Relaxed point defects in BaSrFe2O6 (P4/mmm)

Each is one defect in a periodic cell, named by the atoms that it adds and removes. Nearby atoms may have rearranged, and its site needn't be the most stable one. Unless it was free, the lattice is the bulk crystal's, which may come from another functional.

One O vacancy (Ba8Fe16O47Sr8, net moment 66 μB), relaxed in r2SCAN+U:
79
Lattice="0 -7.8157 7.8031 -7.8157 0 7.8031 -15.6314 -15.6314 15.6062" pbc="T T T"
Fe -1.954 -1.954 1.98
Sr -3.845 -3.845 3.902
O -1.954 -1.954 3.902
O -1.955 -3.904 5.787
O -3.904 -1.955 5.787
Fe -5.862 -5.862 5.94
O -5.862 -5.862 7.849
O -1.954 -5.862 7.803
O -5.862 -1.954 7.803
Fe -9.77 -9.77 9.783
O -7.82 -9.771 9.82
Fe -5.862 -9.759 9.796
O -3.904 -9.771 9.82
O -9.771 -7.82 9.82
O -5.862 -7.786 9.827
Fe -9.759 -5.862 9.796
O -7.786 -5.862 9.827
Fe -5.862 -5.862 9.815
O -9.771 -3.904 9.82
Sr -7.879 -11.66 11.705
O -9.77 -9.77 11.705
O -5.862 -9.752 11.705
Sr -11.66 -7.879 11.705
Sr -7.812 -7.812 11.705
Sr -3.912 -7.812 11.705
O -9.752 -5.862 11.705
O -5.862 -5.862 11.705
Sr -7.812 -3.912 11.705
O -5.862 -11.82 13.469
O -11.82 -5.862 13.469
O -9.769 -11.72 13.59
O -11.72 -9.769 13.59
Fe -9.77 -9.77 13.626
O -7.82 -9.771 13.59
Fe -5.862 -9.759 13.614
O -9.771 -7.82 13.59
O -5.862 -7.786 13.582
Fe -9.759 -5.862 13.614
O -7.786 -5.862 13.582
O -13.677 -13.677 15.56
O -9.77 -13.677 15.606
Ba -11.719 -11.719 15.605
Ba -7.82 -11.719 15.607
O -13.677 -9.77 15.606
O -9.77 -9.77 15.606
Ba -11.719 -7.82 15.607
Ba -7.82 -7.82 15.605
Fe -13.677 -13.677 17.469
O -15.635 -17.584 17.623
Fe -13.677 -17.596 17.599
O -11.72 -17.584 17.623
O -17.584 -15.635 17.623
Fe -17.596 -13.677 17.599
O -17.584 -11.72 17.623
O -13.677 -15.535 17.743
O -15.535 -13.677 17.743
O -11.82 -13.677 17.743
O -13.677 -11.82 17.743
O -13.677 -17.603 19.508
Sr -15.695 -15.695 19.508
O -17.603 -13.677 19.508
O -13.677 -15.535 21.272
O -15.535 -13.677 21.272
O -13.677 -19.569 21.385
Fe -17.585 -17.585 21.429
O -15.635 -17.584 21.393
Fe -13.677 -17.596 21.417
O -17.584 -15.635 21.393
O -19.569 -13.677 21.385
Fe -17.596 -13.677 21.417
Ba -19.535 -19.535 23.41
Ba -15.636 -19.535 23.408
O -17.585 -17.585 23.409
Ba -19.535 -15.636 23.408
Ba -15.636 -15.636 23.41
O -19.569 -21.493 25.434
O -21.493 -19.569 25.434
Sr -19.543 -19.543 27.311
Fe -21.493 -21.493 29.2
